Relaxed structures: P-3m1 CaMg2Bi2(0001) on P63/mmc BaAgSb(0001)

2 cells of CaMg2Bi2(0001) on 2 of BaAgSb(0001), with [11-20] along [2-1-10]; the film is strained by +2.3% and +2.3% in the plane and −1.4% along its normal. The learned potential PET-MAD placed the film on the substrate, for up to three pairs of terminations. DFT then relaxed up to 6 Å on each side of the interface, with the rest of the substrate held and the rest of the film rigid, and the same atoms of each slab alone.

The interface (10 Ag, 10 Ba, 12 Bi, 6 Ca, 12 Mg and 10 Sb atoms), relaxed in r2SCAN+rVV10:
60
Lattice="-2.422 4.1951 0 -7.2661 -4.1951 0 0 0 57.6" pbc="T T F"
Ba -0.118 -0.065 6.913
Ag -4.78 -2.76 8.739
Sb -7.265 -1.396 8.699
Sb -2.412 -1.391 8.939
Ag -2.467 1.372 8.98
Ba -4.873 -0.014 11.105
Ba -7.244 -4.181 11.159
Sb -4.844 -2.797 13.446
Ag -7.266 -1.398 13.446
Ag -2.422 -1.398 13.446
Sb -2.422 1.398 13.446
Ba -4.844 0 15.748
Ba 0 0 15.748
Ag -4.844 -2.797 18.05
Sb -7.266 -1.398 18.05
Sb -2.422 -1.398 18.05
Ag -2.422 1.398 18.05
Ba -4.844 0 20.352
Ba 0 0 20.352
Sb -4.844 -2.797 22.654
Ag -7.266 -1.398 22.654
Ag -2.422 -1.398 22.654
Sb -2.422 1.398 22.654
Ba -4.832 0.008 24.927
Ba -0.012 -0.007 24.972
Sb -7.281 -1.406 27.146
Ag -4.894 -2.825 27.239
Sb -2.379 -1.373 27.178
Ag -2.331 1.45 27.709
Ba -4.919 -0.043 29.215
Mg -3.55 3.543 29.705
Mg -7.73 -1.666 30.142
Bi -5.292 -3.055 31.131
Bi -2.702 1.236 31.418
Ca -5.282 -0.252 33.165
Ca -0.226 -0.13 33.165
Bi -2.748 -1.586 34.921
Bi -7.597 -1.588 35.006
Mg -5.172 -2.984 35.938
Mg -2.75 1.211 35.938
Mg -7.591 -1.592 37.925
Mg -5.17 2.603 37.925
Bi -7.593 1.208 38.887
Bi -2.749 1.208 38.887
Ca -5.17 -0.189 40.702
Ca -2.748 4.006 40.702
Bi -7.591 -1.586 42.515
Bi -2.747 -1.586 42.515
Mg -5.172 -2.984 43.478
Mg -2.75 1.211 43.478
Mg -7.591 -1.592 45.466
Mg -5.17 2.603 45.466
Bi -7.593 1.208 46.428
Bi -2.749 1.208 46.428
Ca -5.167 -0.193 48.25
Ca -2.745 4.002 48.25
Bi -7.588 -1.585 50.194
Bi -5.166 2.61 50.194
Mg -5.167 -2.983 50.713
Mg -2.745 1.212 50.713

The strained slab of P-3m1 CaMg2Bi2(0001) alone (12 Bi, 6 Ca and 12 Mg atoms), relaxed in r2SCAN+rVV10:
30
Lattice="-2.422 4.1951 0 -7.2661 -4.1951 0 0 0 33.6" pbc="T T F"
Mg -7.596 -1.585 6.737
Mg -2.752 -1.585 6.737
Bi -5.177 -2.985 7.292
Bi -2.755 1.21 7.292
Ca -5.174 -0.19 9.257
Ca -0.33 -0.19 9.257
Bi -7.596 -1.586 11.062
Bi -2.752 -1.586 11.062
Mg -5.176 -2.985 12.036
Mg -2.754 1.21 12.036
Mg -7.595 -1.592 14.024
Mg -5.173 2.603 14.024
Bi -5.174 -2.987 14.985
Bi -2.752 1.208 14.985
Ca -5.173 -0.189 16.8
Ca -0.329 -0.189 16.8
Bi -7.595 -1.586 18.613
Bi -2.751 -1.586 18.613
Mg -5.176 -2.985 19.577
Mg -2.754 1.21 19.577
Mg -7.595 -1.592 21.564
Mg -5.173 2.603 21.564
Bi -5.174 -2.987 22.526
Bi -2.752 1.208 22.526
Ca -5.171 -0.193 24.349
Ca -2.749 4.002 24.349
Bi -7.592 -1.586 26.292
Bi -2.748 -1.586 26.292
Mg -5.17 -2.983 26.811
Mg -2.748 1.212 26.811
